Relaxed crystal structures

MgRhIn2 (Cmcm), relaxed in r2SCAN:
{"group": "Cmcm", "cell": {"a": 3.952, "b": 9.787, "c": 8.292}, "sites": [["Mg", "4c", 0, 0.0569, 0.25], ["Rh", "4c", 0, 0.7639, 0.25], ["In", "8f", 0, 0.3581, 0.0554]]}

IrZn2In (Cmcm), relaxed in r2SCAN:
{"group": "Cmcm", "cell": {"a": 3.942, "b": 9.274, "c": 7.707}, "sites": [["In", "4c", 0, 0.0432, 0.25], ["Ir", "4c", 0, 0.7514, 0.25], ["Zn", "8f", 0, 0.338, 0.0628]]}

MgPtIn2 (Cmcm), relaxed in r2SCAN:
{"group": "Cmcm", "cell": {"a": 4.116, "b": 9.659, "c": 8.337}, "sites": [["Mg", "4c", 0, 0.0664, 0.25], ["Pt", "4c", 0, 0.7771, 0.25], ["In", "8f", 0, 0.3581, 0.0503]]}

IrCdIn2 (Cmcm), relaxed in r2SCAN:
{"group": "Cmcm", "cell": {"a": 3.986, "b": 9.889, "c": 8.361}, "sites": [["Cd", "4c", 0, 0.0505, 0.25], ["Ir", "4c", 0, 0.7602, 0.25], ["In", "8f", 0, 0.3567, 0.0553]]}

IrZnIn2 (P63/mmc), relaxed in r2SCAN:
{"group": "P6_3/mmc", "cell": {"a": 4.443, "c": 8.602}, "sites": [["Ir", "2c", "1/3", "2/3", 0.25], ["Zn", "2b", 0, 0, 0.25], ["In", "4f", "1/3", "2/3", 0.5819]]}

PtZnIn2 (Cmcm), relaxed in r2SCAN:
{"group": "Cmcm", "cell": {"a": 3.98, "b": 9.184, "c": 8.697}, "sites": [["Zn", "4c", 0, 0.0573, 0.25], ["Pt", "4c", 0, 0.7649, 0.25], ["In", "8f", 0, 0.3579, 0.0563]]}

PtZn2In (Cmcm), relaxed in r2SCAN:
{"group": "Cmcm", "cell": {"a": 3.925, "b": 9.119, "c": 7.894}, "sites": [["In", "4c", 0, 0.0474, 0.25], ["Pt", "4c", 0, 0.7543, 0.25], ["Zn", "8f", 0, 0.3492, 0.0566]]}
